Relaxed surfaces of RbCuZrS3 (Pnma)

Miller indices refer to the conventional cell with roughly a = 14.9 Å, b = 3.8 Å, c = 10.0 Å. A slab's termination, or an adsorbate's site, needn't be the most stable one. Unless it was free, the lattice is the bulk crystal's, which may come from another functional.

A (100) slab (4 Cu, 4 Rb, 12 S and 4 Zr atoms), relaxed in r2SCAN:
24
Lattice="3.7865 0 0 0 9.9988 0 0 0 30.4101" pbc="T T F"
Rb 0.947 0.335 8.302
S 2.84 2.548 9.653
S 0.947 5.689 10.161
S 2.84 8.807 10.285
Cu 2.84 0.968 11.337
Zr 0.947 3.308 11.253
Zr 2.84 6.672 11.626
Cu 0.947 9.06 11.67
S 0.947 1.229 12.68
S 2.84 4.285 12.749
S 0.947 7.415 13.255
Rb 2.84 9.678 14.96
Rb 0.947 4.679 15.45
S 2.84 2.416 17.156
S 2.84 6.228 17.73
S 0.947 9.284 17.661
Cu 2.84 4.061 18.74
Zr 0.947 1.673 18.784
Cu 0.947 5.967 19.074
Zr 2.84 8.307 19.157
S 0.947 3.807 20.126
S 2.84 0.69 20.249
S 0.947 7.547 20.757
Rb 2.84 5.334 22.108

A (101) slab (8 Cu, 8 Rb, 24 S and 8 Zr atoms), relaxed in r2SCAN:
48
Lattice="3.7865 0 0 0 18.0065 0 0 0 31.8637" pbc="T T F"
S 2.84 9.932 7.885
Cu 2.84 0.049 8.566
Cu 0.947 9.032 8.556
S 2.84 2.294 8.787
S 0.947 17.028 9.086
Rb 2.84 14.346 9.469
Rb 2.84 5.567 9.916
Zr 0.947 1.345 10.203
Zr 2.84 9.99 10.383
S 0.947 11.808 10.456
S 0.947 8.24 10.714
S 0.947 3.572 11.658
S 2.84 0.64 11.91
S 2.84 13.967 12.809
S 2.84 10.429 13.046
Zr 0.947 12.218 13.094
Zr 2.84 2.874 13.333
Rb 0.947 16.653 13.76
Rb 0.947 7.966 14.204
S 2.84 5.202 14.256
S 0.947 1.958 14.825
Cu 2.84 13.491 15.057
Cu 0.947 4.221 15.237
S 0.947 12.212 15.591
S 2.84 15.55 16.272
Cu 2.84 5.534 16.627
Cu 0.947 14.27 16.807
S 2.84 7.797 17.038
S 0.947 4.552 17.608
Rb 2.84 1.789 17.66
Rb 2.84 11.108 18.104
Zr 0.947 6.881 18.531
Zr 2.84 15.544 18.77
S 0.947 17.332 18.817
S 0.947 13.794 19.055
S 0.947 9.115 19.954
S 2.84 6.183 20.206
S 2.84 1.515 21.15
S 2.84 15.953 21.407
Zr 0.947 17.771 21.481
Zr 2.84 8.409 21.661
Rb 0.947 4.188 21.948
Rb 0.947 13.415 22.395
S 2.84 10.733 22.778
S 0.947 7.46 23.077
Cu 2.84 0.723 23.307
Cu 0.947 9.705 23.297
S 0.947 17.829 23.979

A (210) slab (16 Cu, 16 Rb, 48 S and 16 Zr atoms), relaxed in r2SCAN:
96
Lattice="9.9988 0 0 0 16.7811 0 0 0 28.8858" pbc="T T F"
S 5.424 3.755 7.857
S 9.574 12.146 7.857
Rb 5.369 0.331 8.158
Rb 9.629 8.721 8.158
S 1.396 5.648 8.442
S 3.603 14.039 8.442
Zr 3.285 4.177 8.882
Zr 1.714 12.568 8.882
Cu 9.382 4.835 9.019
Cu 5.617 13.225 9.019
S 7.677 6.258 9.429
S 7.321 14.648 9.429
S 2.548 1.942 9.524
S 8.742 2.714 9.528
S 2.452 10.332 9.524
S 6.257 11.104 9.528
Rb 4.956 8.101 10.033
Rb 0.043 16.492 10.033
Zr 6.764 4.118 10.106
Zr 8.234 12.508 10.106
Cu 0.854 3.207 10.306
Cu 4.145 11.598 10.306
S 4.266 4.896 10.954
S 0.734 13.287 10.954
S 5.666 1.728 11.266
S 9.333 10.119 11.266
Rb 9.956 6.861 11.709
Rb 5.042 15.252 11.709
Zr 3.275 2.53 12.008
Cu 8.985 2.977 11.952
Zr 1.724 10.921 12.008
Cu 6.014 11.368 11.952
S 1.196 3.87 12.46
S 3.803 12.261 12.46
S 7.421 4.47 12.643
S 7.577 12.861 12.643
S 2.509 0.329 12.888
S 2.491 8.72 12.888
S 8.791 0.912 12.983
S 6.208 9.302 12.983
Zr 6.709 2.194 13.523
Zr 8.289 10.585 13.523
Cu 0.911 1.829 13.573
Cu 4.088 10.219 13.573
Rb 4.746 6.408 13.773
Rb 0.253 14.799 13.773
S 4.309 3.127 14.228
S 0.69 11.518 14.228
S 9.309 8.374 14.658
S 5.69 16.765 14.658
Rb 9.746 5.093 15.113
Rb 5.252 13.484 15.113
Cu 9.087 1.282 15.313
Cu 5.911 9.673 15.313
Zr 3.289 0.917 15.363
Zr 1.71 9.307 15.363
S 1.208 2.199 15.903
S 3.791 10.59 15.903
S 7.49 2.782 15.998
S 7.508 11.173 15.998
S 2.421 7.031 16.243
S 2.578 15.422 16.243
S 6.195 7.632 16.425
S 8.803 16.022 16.425
Cu 1.014 0.134 16.933
Zr 6.723 0.581 16.877
Cu 3.985 8.525 16.933
Zr 8.275 8.972 16.877
Rb 4.957 4.641 17.177
Rb 0.042 13.031 17.177
S 4.333 1.383 17.619
S 0.666 9.774 17.619
S 9.265 6.606 17.932
S 5.733 14.996 17.932
Cu 5.854 8.295 18.58
Cu 9.144 16.685 18.58
Zr 1.764 7.384 18.78
Zr 3.235 15.775 18.78
Rb 9.956 3.401 18.853
Rb 5.042 11.791 18.853
S 1.257 0.397 19.358
S 7.451 1.169 19.362
S 3.742 8.788 19.358
S 7.547 9.56 19.362
S 2.678 5.244 19.457
S 2.322 13.635 19.457
Cu 4.382 6.667 19.867
Cu 0.617 15.058 19.867
Zr 8.285 7.325 20.004
Zr 6.713 15.715 20.004
S 6.396 5.854 20.444
S 8.603 14.244 20.444
Rb 4.63 2.78 20.728
Rb 0.37 11.171 20.728
S 0.425 7.746 21.029
S 4.575 16.137 21.029

A (201) slab (8 Cu, 8 Rb, 24 S and 8 Zr atoms), relaxed in r2SCAN:
48
Lattice="3.7865 0 0 0 24.9832 0 0 0 27.8622" pbc="T T F"
S 2.84 18.879 7.927
Rb 0.947 21.471 7.956
S 2.84 6.676 8.052
Cu 2.84 4.501 8.555
Zr 0.947 17.378 8.983
S 2.84 15.728 9.153
S 0.947 3.657 9.306
Zr 0.947 6.294 9.657
Cu 2.84 19.396 10.19
S 0.947 8.804 10.359
S 2.84 21.768 10.559
Rb 2.84 1.693 10.896
S 0.947 18.38 11.174
Rb 0.947 13.745 11.307
S 2.84 6.087 11.545
Cu 0.947 20.754 11.497
Zr 2.84 8.689 12.089
S 2.84 11.221 12.27
S 0.947 24.324 12.467
Zr 2.84 22.582 12.987
Cu 0.947 10.651 13.511
S 0.947 20.996 13.748
Rb 0.947 5.045 13.935
S 0.947 8.369 13.888
Rb 2.84 17.993 13.927
S 2.84 14.669 13.974
S 2.84 2.041 14.115
Cu 2.84 12.387 14.352
Zr 0.947 0.455 14.875
S 2.84 23.697 15.395
S 0.947 11.816 15.592
Zr 0.947 14.349 15.773
S 0.947 16.951 16.318
Cu 2.84 2.283 16.366
Rb 2.84 9.292 16.555
S 2.84 4.658 16.688
Rb 0.947 21.345 16.966
S 0.947 1.269 17.303
S 2.84 14.233 17.503
Cu 0.947 3.642 17.673
Zr 2.84 16.743 18.205
S 2.84 19.38 18.556
S 0.947 7.31 18.71
Zr 2.84 5.659 18.879
Cu 0.947 18.536 19.308
S 0.947 16.362 19.81
Rb 2.84 1.567 19.906
S 0.947 4.159 19.935

A (100) slab (8 Cu, 8 Rb, 24 S and 8 Zr atoms), relaxed in r2SCAN:
48
Lattice="7.5729 0 0 0 9.9988 0 0 0 31.3403" pbc="T T F"
Rb 2.802 5.162 8.314
Rb 4.777 0.332 8.737
S 2.849 2.545 10.112
S 6.623 2.577 10.123
S 4.746 5.712 10.647
S 0.931 5.705 10.659
S 2.835 8.778 10.716
S 6.646 8.803 10.737
Zr 0.934 3.269 11.717
Zr 4.751 3.284 11.742
Cu 2.834 0.938 11.759
Cu 6.64 0.957 11.759
Zr 6.628 6.74 12.122
Cu 4.735 9.045 12.091
Cu 0.958 9.059 12.089
Zr 2.841 6.731 12.151
S 0.955 1.211 13.124
S 4.731 1.202 13.121
S 2.838 4.297 13.207
S 6.632 4.301 13.217
S 4.737 7.446 13.743
S 0.946 7.453 13.74
Rb 2.837 9.717 15.439
Rb 6.627 9.721 15.435
Rb 0.949 4.718 15.901
Rb 4.732 4.721 15.906
S 6.623 2.447 17.598
S 2.841 2.453 17.6
S 0.948 9.297 18.133
S 4.727 9.3 18.123
S 2.832 6.21 18.216
S 6.628 6.202 18.219
Zr 0.945 1.732 19.189
Zr 4.731 1.74 19.218
Cu 6.625 4.046 19.25
Cu 2.828 4.06 19.252
Cu 0.952 5.938 19.581
Cu 4.72 5.957 19.581
Zr 2.853 8.269 19.623
Zr 6.608 8.284 19.598
S 0.951 3.779 20.625
S 4.713 3.803 20.604
S 2.856 0.705 20.681
S 6.613 0.712 20.693
S 0.937 7.545 21.228
S 4.737 7.577 21.217
Rb 6.583 5.331 22.603
Rb 0.984 0.163 23.026
